Relaxed surfaces of Zr3N8Sc4Rb (R-3m)

Miller indices refer to the conventional cell with roughly a = 3.2 Å, c = 67.1 Å. A slab's termination, or an adsorbate's site, needn't be the most stable one. Unless it was free, the lattice is the bulk crystal's, which may come from another functional.

A (0001) slab (8 N, 1 Rb, 4 Sc and 3 Zr atoms), relaxed in r2SCAN with the first 9 atoms held:
16
Lattice="3.2385 0 0 -1.6192 2.8046 0 0 0 36.0056" pbc="T T F"
N 0 0 12.683
Sc 0 1.87 13.956
N 1.619 0.935 15.253
Sc 0 0 16.516
N 0 1.87 17.847
Zr 1.619 0.935 19.148
N 0 0 20.45
Sc 0 1.87 21.78
N 1.619 0.935 23.043
Rb 0 0 8.142
N 0 1.87 10.207
Zr 1.619 0.935 11.282
Sc 0 0 24.444
N 0 1.87 25.564
Zr 1.619 0.935 27.168
N 0 0 27.962
